Relaxed point defects in Sr2La2O5 (Cmce)

Each is one defect in a periodic cell, named by the atoms that it adds and removes. Nearby atoms may have rearranged, and its site needn't be the most stable one. Unless it was free, the lattice is the bulk crystal's, which may come from another functional.

One interstitial O atom (La12O31Sr12, charge -2), loosely relaxed in r2SCAN:
55
Lattice="0 -6.8212 6.8575 6.1382 3.4106 6.8575 -6.1382 3.4106 6.8575" pbc="T T T"
La -0.004 -1.15 2.304
O 1.623 1.12 2.28
O -1.273 0.829 2.647
O 1.518 -1.096 4.463
O -1.759 -1.183 4.636
La 0.09 1.141 4.629
O 2.141 1.86 5.363
La -0.041 -2.293 5.747
O -1.555 2.35 5.883
Sr -2.591 0.006 6.794
O -0.016 0.02 6.892
Sr 2.531 -0.023 6.948
O -4.575 1.11 7.839
O 1.516 -2.357 7.921
O -1.625 -2.198 7.895
O 4.46 1.163 7.939
La -0.122 -4.607 8.032
La -0.237 2.202 8.07
La 0.007 -1.15 9.162
O 1.491 1.02 9.312
O -1.77 1.246 9.446
Sr 2.557 -3.415 10.2
Sr 2.596 3.4 10.194
Sr -2.625 -3.39 10.257
O -0.034 -3.416 10.295
Sr 3.569 0.009 10.305
Sr -3.672 0.066 10.34
O 6.067 0.065 10.299
O 0.042 3.49 10.284
Sr -2.594 3.622 10.438
O 1.601 -1.162 11.301
O -1.653 -0.921 11.346
La -0.069 1.201 11.442
La -0.149 -2.244 12.503
La 0.017 4.63 12.558
O -4.582 -1.049 12.714
O 4.544 -1.039 12.66
O -1.62 2.39 12.691
O 1.507 2.423 12.663
Sr 3.495 -3.372 13.629
Sr 2.585 0.108 13.621
O 6.057 -3.37 13.743
O 0.047 0.03 13.719
Sr -3.651 -3.355 13.768
Sr -2.545 0.004 13.775
O 1.142 -2.992 14.236
O -1.656 -2.203 14.748
La -0.036 2.329 14.858
O 2.594 -1.354 15.484
La 0.285 -1.222 15.858
O -1.729 1.274 15.991
O 1.503 1.277 16.219
O -1.374 -0.878 18.034
La -0.007 1.15 18.245
O 1.634 -0.972 18.363

One interstitial O atom (La12O31Sr12), loosely relaxed in r2SCAN:
55
Lattice="0 -6.8212 6.8575 6.1382 3.4106 6.8575 -6.1382 3.4106 6.8575" pbc="T T T"
La 0.037 -1.167 2.267
O 1.567 1.05 2.392
O -1.667 0.903 2.497
O -1.546 -1.006 4.401
O 1.617 -1.088 4.464
La 0.059 1.147 4.586
La -0.029 -2.251 5.687
O 1.658 2.325 5.728
O -1.556 2.384 5.813
Sr -2.52 0.041 6.812
O 0.044 0.061 6.824
O -0.03 -6.753 6.87
Sr 2.548 -0.025 6.862
Sr -3.608 3.407 6.857
O -1.581 -2.125 7.759
O -4.536 1.106 7.849
O 1.579 -2.349 7.877
O 4.549 1.112 7.852
La 0.111 -4.513 7.966
La -0.02 2.272 7.998
La -0.015 -1.121 9.109
O -1.611 1.1 9.247
O 1.572 1.075 9.262
O -0.032 -3.441 10.214
O -6.11 0.03 10.212
Sr 2.547 -3.382 10.272
Sr -3.594 0.014 10.287
Sr 3.617 0.001 10.264
Sr -2.538 3.426 10.281
O -0.041 3.413 10.314
Sr 2.434 3.351 10.349
Sr -2.552 -3.345 10.381
O 1.61 -1.133 11.302
O -1.571 -1.05 11.33
La -0.007 1.121 11.437
O 4.576 -0.937 12.497
La 0.027 -2.272 12.567
O 1.615 2.32 12.647
La -0.028 4.564 12.569
O -4.534 -1.081 12.658
O -1.578 2.316 12.688
Sr 3.583 -3.406 13.707
Sr -2.512 0.002 13.698
O 0.043 -0.015 13.715
Sr 2.603 -0.011 13.757
O 1.422 -2.497 14.721
O -1.654 -2.279 14.787
La 0.03 2.263 14.837
O 3.953 -1.438 15.317
La 0.001 -1.15 15.986
O -1.594 1.109 16.062
O 1.587 1.086 16.123
O 1.607 -1.108 18.214
O -1.565 -1.029 18.168
La -0.011 1.161 18.261

One interstitial O atom (La12O31Sr12, charge -1, atomic moments summing to 0.9 μB), loosely relaxed in r2SCAN:
55
Lattice="0 -6.8212 6.8575 6.1382 3.4106 6.8575 -6.1382 3.4106 6.8575" pbc="T T T"
La -0.012 -1.145 2.294
O 1.648 1.148 2.329
O -1.355 0.879 2.505
O 1.538 -1.042 4.463
O -1.736 -1.153 4.581
La 0.013 1.131 4.571
O 1.764 2.181 5.609
La -0.044 -2.274 5.721
O -1.582 2.33 5.84
Sr -2.579 0.004 6.831
O -0.03 -6.793 6.881
O -0.031 0.007 6.869
Sr 2.51 0.014 6.853
O -1.604 -2.27 7.869
O 1.576 -2.301 7.928
O -4.55 1.123 7.873
O 4.521 1.086 7.891
La -0.035 -4.567 8.01
La -0.129 2.229 8
La -0.009 -1.134 9.146
O 1.529 1.052 9.25
O -1.664 1.145 9.318
Sr -2.617 -3.379 10.248
Sr 2.546 3.424 10.205
O -0.056 -3.397 10.272
Sr 2.523 -3.418 10.259
Sr 3.572 -0.001 10.263
Sr -3.647 0.068 10.341
O 6.075 0.066 10.307
Sr -2.549 3.51 10.336
O 0.007 3.459 10.288
O 1.578 -1.119 11.319
O -1.622 -0.997 11.368
La -0.041 1.167 11.425
La -0.083 -2.283 12.517
La 0.016 4.599 12.566
O 4.536 -1.079 12.661
O -4.586 -1.035 12.709
O -1.646 2.314 12.655
O 1.502 2.407 12.686
Sr 2.56 0.113 13.575
Sr -3.627 -3.371 13.729
Sr 3.587 -3.384 13.651
O 0.035 -0.002 13.739
Sr -2.546 0.009 13.754
O 1.343 -2.777 14.508
O -1.608 -2.286 14.748
La -0.007 2.314 14.872
O 2.43 -1.33 15.498
La 0.083 -1.147 15.95
O -1.607 1.123 16.073
O 1.556 1.314 16.229
O -1.526 -0.993 18.153
O 1.595 -0.973 18.328
La 0.008 1.147 18.261
